Relaxed surfaces of PbS (Cmcm)

Miller indices refer to the conventional cell with roughly a = 4.2 Å, b = 12.0 Å, c = 4.3 Å. A slab's termination, or an adsorbate's site, needn't be the most stable one. Unless it was free, the lattice is the bulk crystal's, which may come from another functional.

A (010) slab (4 Pb and 4 S atoms), relaxed in r2SCAN+rVV10:
8
Lattice="4.1306 0 0 0 4.2582 0 0 0 23.1605" pbc="T T F"
Pb 0 3.194 7.207
S 2.065 1.065 7.424
S 0 3.194 9.871
Pb 2.065 1.065 10.089
Pb 2.065 3.194 13.071
S 0 1.065 13.29
S 2.065 3.194 15.737
Pb 0 1.065 15.954

A (010) slab with CO added as an adsorbate (1 C, 1 O, 16 Pb and 16 S atoms), relaxed in r2SCAN+rVV10 with the first 16 atoms held:
34
Lattice="0 8.5164 0 -8.2612 -4.2582 0 0 0 23.1605" pbc="T T F"
Pb -4.131 -1.065 5.957
Pb -4.131 3.194 5.957
Pb 0 3.194 5.957
Pb 0 7.452 5.957
S -6.196 -3.194 6.174
S -6.196 1.065 6.174
S -2.065 1.065 6.174
S -2.065 5.323 6.174
S -4.131 -1.065 8.621
S -4.131 3.194 8.621
S 0 3.194 8.621
S 0 7.452 8.621
Pb -6.196 -3.194 8.839
Pb -6.196 1.065 8.839
Pb -2.065 1.065 8.839
Pb -2.065 5.323 8.839
Pb -6.391 -1.065 11.836
Pb -2.26 -1.072 11.812
Pb -6.392 3.186 11.835
Pb -2.258 3.19 11.829
S -4.247 5.352 12.049
S -4.25 1.091 12.059
S -0.118 1.093 12.055
S -0.123 5.351 12.058
S -6.321 -1.035 14.502
S -2.188 -1.033 14.47
S -6.318 3.225 14.5
S -2.192 3.225 14.494
Pb -4.302 1.044 14.719
Pb -0.162 1.05 14.714
Pb -4.292 5.293 14.712
Pb -0.183 5.3 14.727
C -2.427 6.343 17.468
O -2.756 -1.268 18.055

A (111) slab (12 Pb and 12 S atoms), relaxed in r2SCAN+rVV10:
24
Lattice="5.9325 0 0 1.438 6.0512 0 0 0 29.4965" pbc="T T F"
Pb 6.349 2.743 7.336
S 3.538 2.877 7.297
S 6.493 5.363 7.932
Pb 3.454 5.422 7.991
Pb 3.547 2.034 9.978
S 0.59 2.19 10.051
S 3.563 4.668 10.68
Pb 6.535 4.854 10.699
Pb 0.746 1.272 13.008
S 3.744 1.43 13.024
S 6.713 3.894 13.656
Pb 3.718 4.024 13.708
Pb 3.833 0.575 15.789
S 0.838 0.705 15.84
S 3.807 3.169 16.472
Pb 0.873 3.326 16.488
Pb 2.454 5.796 18.798
S 5.426 5.982 18.817
S 1.029 2.409 19.445
Pb 4.004 2.565 19.518
Pb 5.535 5.228 21.505
S 2.496 5.287 21.564
S 4.012 1.722 22.199
Pb 1.202 1.856 22.161

A (131) slab (14 Pb and 14 S atoms), relaxed in r2SCAN+rVV10:
28
Lattice="5.9325 0 0 -1.6184 7.3619 0 0 0 30.3324" pbc="T T F"
S 5.027 0.594 7.35
Pb 2.021 0.542 7.353
S 2.058 2.708 8.885
Pb 4.999 2.666 8.989
Pb 3.336 6.081 9.46
S 0.454 6.292 9.614
S 5.036 0.917 11.155
Pb 2.087 1.11 11.249
Pb 0.545 4.346 11.973
S 3.554 4.444 12.053
S 0.588 6.484 13.574
Pb 3.541 6.578 13.666
Pb 3.633 2.531 14.292
S 0.671 2.672 14.394
S 3.643 4.69 15.938
Pb 0.681 4.83 16.04
Pb 0.773 0.784 16.667
S 3.726 0.878 16.758
S 0.76 2.918 18.28
Pb 3.769 3.016 18.36
Pb 2.227 6.252 19.083
S -0.722 6.445 19.177
S 3.86 1.07 20.718
Pb 0.978 1.281 20.873
Pb -0.685 4.696 21.344
S 2.256 4.654 21.447
S -0.713 6.768 22.983
Pb 2.293 6.82 22.98

A (113) slab (16 Pb and 16 S atoms), relaxed in r2SCAN+rVV10:
32
Lattice="6.2197 0 0 2.105 12.4401 0 0 0 25.3724" pbc="T T F"
S 4.188 11.53 7.338
Pb 6.708 12.207 7.66
S 0.739 2.707 8.584
Pb 4.597 9.13 8.576
S 7.27 9.791 8.809
Pb 3.233 3.474 8.953
Pb 1.271 0.23 9.718
S 5.606 6.308 9.873
S 3.889 1.015 10.068
Pb 1.842 7.18 10.201
Pb 6.192 3.771 11.006
S 4.326 10.009 11.171
S 2.565 4.556 11.381
Pb 6.918 10.769 11.462
Pb 4.831 7.351 12.348
S 7.406 8.213 12.629
S 0.919 1.312 12.743
Pb 3.494 2.174 13.025
Pb 3.511 11.196 13.911
S 5.76 4.969 13.992
S 6.103 11.956 14.202
Pb 2.133 5.754 14.367
Pb 6.482 2.345 15.172
S 4.436 8.51 15.305
S 2.719 3.217 15.499
Pb 7.054 9.295 15.654
Pb 5.092 6.051 16.419
S 3.16 12.174 16.564
Pb 3.728 0.395 16.796
S 1.366 6.818 16.788
Pb 3.721 9.758 17.713
S 6.241 10.435 18.034

A (221) slab (14 Pb and 14 S atoms), relaxed in r2SCAN+rVV10 with the first 10 atoms held:
28
Lattice="6.2197 0 0 -1.3716 9.3653 0 0 0 26.8026" pbc="T T F"
S 3.942 3.481 11.563
S 0.906 5.884 11.696
Pb 3.436 6.254 12.507
Pb 0.04 8.604 12.525
S 2.57 8.975 13.335
S 0.906 2.012 13.468
Pb 3.436 2.382 14.278
Pb 0.04 4.732 14.296
S 2.57 5.102 15.106
S -0.465 7.505 15.24
Pb 2.521 1.58 7.441
S 5.143 1.767 7.983
S 2.214 4.153 8.183
Pb 4.741 4.322 9.013
Pb 1.369 6.831 9.15
S 3.885 7.253 9.823
S 2.24 0.369 9.908
Pb 4.933 0.591 10.468
Pb 1.383 3.046 10.854
Pb 2.094 7.94 15.949
Pb -0.084 1.03 16.334
S 2.608 1.252 16.895
S -0.408 3.733 16.98
Pb 2.107 4.155 17.653
Pb 4.955 6.664 17.789
S 1.262 6.833 18.62
S 4.553 9.219 18.82
Pb 2.327 0.041 19.362

A (172) slab (18 Pb and 18 S atoms), relaxed in r2SCAN+rVV10:
36
Lattice="9.294 0 0 3.5564 8.8483 0 0 0 26.9509" pbc="T T F"
S 3.134 6.696 7.267
Pb 5.745 5.893 7.787
S 8.704 5.361 8.5
Pb 2.112 4.617 8.753
Pb 12.502 8.314 9.286
S 5.053 3.99 9.689
S 5.841 7.733 9.76
Pb 7.822 3.189 10.086
Pb 8.639 6.992 10.531
S 11.529 6.299 10.919
S 1.331 2.527 11.033
Pb 4.041 1.667 11.409
Pb 4.996 5.731 11.753
S 6.974 1.118 12.212
S 7.855 4.934 12.162
Pb 0.485 0.367 12.686
Pb 10.639 4.246 13.064
S 4.145 3.435 13.452
S 6.87 8.595 13.499
Pb 9.67 7.784 13.887
Pb 6.973 2.815 14.265
S 9.779 2.064 14.739
S 3.159 7.096 14.789
Pb 6.018 6.299 15.198
Pb 3.418 1.514 15.542
S 6.127 0.654 15.918
S 8.779 5.731 16.032
Pb 2.375 5.038 16.42
Pb 12.486 8.841 16.865
S 5.174 4.297 17.191
S 5.962 8.04 17.262
Pb 7.807 3.716 17.665
Pb 8.903 7.413 18.198
S 11.605 6.669 18.451
Pb 5.269 6.137 19.163
S 7.881 5.334 19.683

A (130) slab (12 Pb and 12 S atoms), relaxed in r2SCAN+rVV10:
24
Lattice="4.2582 0 0 0 8.5328 0 0 0 32.1268" pbc="T T F"
Pb 1.065 1.51 7.33
S 3.194 0.266 8.564
S 1.065 3.45 9.059
Pb 1.065 6.771 10.006
Pb 3.194 2.286 10.484
S 3.194 5.651 11.51
S 1.065 0.297 11.798
Pb 1.065 3.898 12.991
Pb 3.194 7.7 13.298
S 3.194 2.658 14.454
S 1.065 5.89 14.784
Pb 1.065 0.868 15.853
Pb 3.194 4.665 16.273
S 3.194 8.176 17.343
S 1.065 2.876 17.673
Pb 1.065 6.366 18.829
Pb 3.194 1.635 19.136
S 3.194 5.237 20.329
S 1.065 8.416 20.617
Pb 1.065 3.247 21.642
Pb 3.194 7.295 22.121
S 3.194 2.084 23.068
S 1.065 5.267 23.563
Pb 3.194 4.023 24.797

A (010) slab (8 Pb and 8 S atoms), relaxed in r2SCAN+rVV10 with the first 4 atoms held:
16
Lattice="4.1306 0 0 0 4.2582 0 0 0 34.8941" pbc="T T F"
S 2.065 3.194 15.759
Pb 0 1.065 15.95
Pb 0 3.194 18.944
S 2.065 1.065 19.135
Pb 0 3.194 7.206
S 2.065 1.065 7.42
S 0 3.194 9.868
Pb 2.065 1.065 10.086
Pb 2.065 3.194 13.08
S 0 1.065 13.275
S 0 3.194 21.62
Pb 2.065 1.065 21.814
Pb 2.065 3.194 24.808
S 0 1.065 25.026
S 2.065 3.194 27.474
Pb 0 1.065 27.688
